Relaxed point defects in ScGe4AuTi3Pt3 (Pmm2)

Each is one defect in a periodic cell, named by the atoms that it adds and removes. Nearby atoms may have rearranged, and its site needn't be the most stable one. Unless it was free, the lattice is the bulk crystal's, which may come from another functional.

One interstitial He atom (Au4Ge16HePt12Sc4Ti12), relaxed in r2SCAN with the lattice free:
49
Lattice="0 8.5203 0 8.5031 -12.7804 0 -17.0061 38.3412 -12.0755" pbc="T T T"
Ge -10.599 31.936 -12.066
Sc -12.723 34.066 -12.056
Ge -14.846 36.196 -12.066
Sc -16.974 38.317 -12.061
Sc -12.723 38.326 -12.056
Sc -16.974 42.595 -12.061
He -8.471 27.676 -10.494
Au -6.343 21.286 -10.385
Au -6.343 25.545 -10.385
Au -10.599 29.806 -10.385
Au -10.599 34.065 -10.385
Ge -4.22 17.025 -8.864
Ti -6.331 19.155 -8.868
Ge -4.22 21.286 -8.864
Ti -6.344 23.416 -8.877
Ti -10.611 27.676 -8.868
Ti -10.598 31.936 -8.877
Ge -8.471 25.522 -8.842
Ge -8.471 29.829 -8.842
Pt -4.222 14.895 -7.415
Pt -4.217 19.155 -7.415
Pt -8.471 23.416 -7.407
Pt -8.471 27.676 -7.417
Ti 0.032 8.502 -5.92
Ge -2.093 10.635 -5.931
Ti -4.22 12.765 -5.924
Ti 0.032 12.769 -5.92
Ge -2.093 14.895 -5.933
Ti -4.22 17.025 -5.924
Ge -6.346 19.155 -5.933
Ge -6.346 23.416 -5.931
Pt 2.158 4.246 -4.486
Pt -2.094 8.505 -4.486
Pt 2.158 8.505 -4.486
Pt -2.094 12.766 -4.486
Ti 2.16 2.115 -2.984
Ge 0.032 4.243 -3.001
Ti -2.089 6.375 -2.984
Ti 2.153 6.375 -2.984
Ge 0.032 8.508 -3.001
Ti -2.096 10.635 -2.984
Ge -4.22 12.765 -3.002
Ge -4.22 17.025 -3.002
Pt 4.276 -2.145 -1.56
Pt 0.032 2.115 -1.557
Pt 4.291 2.115 -1.56
Pt 0.032 6.375 -1.556
Ge 6.38 -2.145 -0.022
Ge 2.187 2.115 -0.022
